Relaxed structures: Os(0001) on Mo2N(101) (anti-anatase structure)

The metal film is strained to fit the substrate, and the learned potential PET-MAD placed it. DFT then relaxed the substrate's upper half and the film's two nearest planes, with the rest of the film rigid.

The substrate's slab alone (48 Mo and 24 N atoms), relaxed in r2SCAN+rVV10:
72
Lattice="-3.6351 -7.6785 0 8.1097 -3.8392 0 0 0 29.6074" pbc="T T F"
N 4.987 -9.421 5.5
N 1.841 -5.582 5.5
N 6.805 -5.582 5.5
N 3.659 -1.743 5.5
Mo 0.931 -7.499 5.693
Mo 5.895 -7.499 5.693
Mo 2.749 -3.659 5.693
Mo 7.712 -3.659 5.693
N -0.752 -6.705 6.407
N 4.211 -6.705 6.407
N 1.065 -2.866 6.407
N 6.029 -2.866 6.407
Mo 3.347 -8.648 6.519
Mo 0.201 -4.809 6.519
Mo 5.165 -4.809 6.519
Mo 2.019 -0.969 6.519
Mo -2.34 -5.95 7.386
Mo 2.624 -5.95 7.386
Mo -0.522 -2.111 7.386
Mo 4.441 -2.111 7.386
Mo 0.314 -7.211 8.244
Mo 5.278 -7.211 8.244
Mo 2.132 -3.372 8.244
Mo 7.096 -3.372 8.244
Mo 2.838 -8.403 9.161
N -1.331 -6.433 9.241
N 3.633 -6.433 9.241
Mo -0.308 -4.564 9.161
Mo 4.655 -4.564 9.161
N 0.487 -2.593 9.241
N 5.451 -2.593 9.241
Mo 1.509 -0.725 9.161
Mo 5.12 -9.474 10.222
N 1.153 -7.596 10.17
N 6.117 -7.596 10.17
Mo 1.974 -5.634 10.222
Mo 6.938 -5.634 10.222
N 2.971 -3.756 10.17
N 7.934 -3.756 10.17
Mo 3.792 -1.795 10.222
Mo 2.629 -10.619 11.117
Mo -0.527 -6.836 11.232
Mo 4.419 -6.778 11.166
Mo 1.309 -2.949 11.215
Mo 2.173 -8.074 12.013
Mo -0.95 -4.263 12.018
Mo 3.988 -4.239 12.024
Mo 0.907 -0.46 11.954
N 3.717 -11.157 12.793
Mo 4.498 -9.1 12.922
N 5.421 -7.266 12.913
Mo 1.453 -5.367 12.856
Mo 6.306 -5.34 12.921
N 2.301 -3.523 12.936
N 0.477 -7.37 13.004
Mo 3.18 -1.594 13.117
Mo 2.148 -10.359 13.81
Mo 0.663 -2.878 14.018
Mo 3.901 -6.349 14.094
Mo -0.906 -6.407 14.164
Mo -3.419 -7.612 14.527
Mo 1.488 -7.786 14.733
Mo -1.841 -3.893 14.703
N -0.184 -4.711 15.303
Mo 3.995 -9.179 15.383
Mo 2.264 -1.359 15.446
Mo 1.672 -5.356 15.456
Mo 6.265 -5.263 15.465
N 3.764 -5.029 15.594
Mo 4.097 -3.058 15.565
N 0.175 -1.587 15.719
N 1.998 -9.441 15.765

The substrate's slab alone (48 Mo and 24 N atoms), relaxed in r2SCAN+rVV10:
72
Lattice="-3.6351 -7.6785 0 8.1097 -3.8392 0 0 0 29.6074" pbc="T T F"
N 4.987 -9.421 5.5
N 1.841 -5.582 5.5
N 6.805 -5.582 5.5
N 3.659 -1.743 5.5
Mo 0.931 -7.499 5.693
Mo 5.895 -7.499 5.693
Mo 2.749 -3.659 5.693
Mo 7.712 -3.659 5.693
N -0.752 -6.705 6.407
N 4.211 -6.705 6.407
N 1.065 -2.866 6.407
N 6.029 -2.866 6.407
Mo 3.347 -8.648 6.519
Mo 0.201 -4.809 6.519
Mo 5.165 -4.809 6.519
Mo 2.019 -0.969 6.519
Mo -2.34 -5.95 7.386
Mo 2.624 -5.95 7.386
Mo -0.522 -2.111 7.386
Mo 4.441 -2.111 7.386
Mo 0.314 -7.211 8.244
Mo 5.278 -7.211 8.244
Mo 2.132 -3.372 8.244
Mo 7.096 -3.372 8.244
Mo 2.838 -8.403 9.161
N -1.331 -6.433 9.241
N 3.633 -6.433 9.241
Mo -0.308 -4.564 9.161
Mo 4.655 -4.564 9.161
N 0.487 -2.593 9.241
N 5.451 -2.593 9.241
Mo 1.509 -0.725 9.161
Mo 5.12 -9.474 10.222
N 1.153 -7.596 10.17
N 6.117 -7.596 10.17
Mo 1.974 -5.634 10.222
Mo 6.938 -5.634 10.222
N 2.971 -3.756 10.17
N 7.934 -3.756 10.17
Mo 3.792 -1.795 10.222
Mo 2.629 -10.613 11.166
Mo -0.517 -6.774 11.166
Mo 4.447 -6.774 11.166
Mo 1.301 -2.934 11.166
Mo -2.754 -8.091 11.987
Mo 2.21 -8.091 11.987
Mo -0.936 -4.252 11.987
Mo 4.027 -4.252 11.987
Mo -0.43 -9.193 12.933
Mo 4.534 -9.193 12.933
N 0.499 -7.336 12.924
N 5.463 -7.336 12.924
Mo 1.388 -5.354 12.933
Mo 6.351 -5.354 12.933
N 2.317 -3.497 12.924
N 7.28 -3.497 12.924
Mo -1.033 -6.592 14.031
Mo 3.93 -6.592 14.031
Mo 0.784 -2.752 14.031
Mo 5.748 -2.752 14.031
Mo -3.404 -7.725 14.634
Mo 1.56 -7.725 14.634
Mo -1.586 -3.886 14.634
Mo 3.377 -3.886 14.634
Mo 4.132 -9.127 15.43
Mo 0.985 -5.288 15.43
Mo 5.949 -5.288 15.43
Mo 2.803 -1.449 15.43
N 2.22 -9.211 15.699
N -0.926 -5.371 15.699
N 4.037 -5.371 15.699
N 0.891 -1.532 15.699

The strained film alone (48 Os atoms), relaxed in r2SCAN+rVV10:
48
Lattice="-3.6351 -7.6785 0 8.1097 -3.8392 0 0 0 29.6074" pbc="T T F"
Os 2.865 -9.227 17.958
Os 5.499 -8.907 17.958
Os -1.189 -7.307 17.958
Os 1.444 -6.987 17.958
Os 4.077 -6.667 17.958
Os 6.71 -6.348 17.958
Os 0.022 -4.748 17.958
Os 2.656 -4.428 17.958
Os 5.289 -4.108 17.958
Os 7.922 -3.788 17.958
Os 1.234 -2.188 17.958
Os 3.867 -1.868 17.958
Os 1.486 -8.574 20.054
Os 4.119 -8.254 20.054
Os -2.569 -6.655 20.054
Os 0.065 -6.335 20.054
Os 2.698 -6.015 20.054
Os 5.331 -5.695 20.054
Os -1.357 -4.095 20.054
Os 1.276 -3.775 20.054
Os 3.91 -3.455 20.054
Os 6.543 -3.135 20.054
Os -0.145 -1.536 20.054
Os 2.488 -1.216 20.054
Os 2.881 -9.234 22.209
Os 5.514 -8.914 22.209
Os -1.174 -7.314 22.209
Os 1.459 -6.994 22.209
Os 4.092 -6.674 22.209
Os 6.726 -6.354 22.209
Os 0.038 -4.755 22.209
Os 2.671 -4.435 22.209
Os 5.304 -4.115 22.209
Os 7.937 -3.795 22.209
Os 1.249 -2.195 22.209
Os 3.883 -1.875 22.209
Os 1.529 -8.594 24.365
Os 4.162 -8.274 24.365
Os -2.526 -6.674 24.365
Os 0.107 -6.354 24.365
Os 2.741 -6.034 24.365
Os 5.374 -5.715 24.365
Os -1.314 -4.115 24.365
Os 1.319 -3.795 24.365
Os 3.952 -3.475 24.365
Os 6.586 -3.155 24.365
Os -0.102 -1.555 24.365
Os 2.531 -1.235 24.365
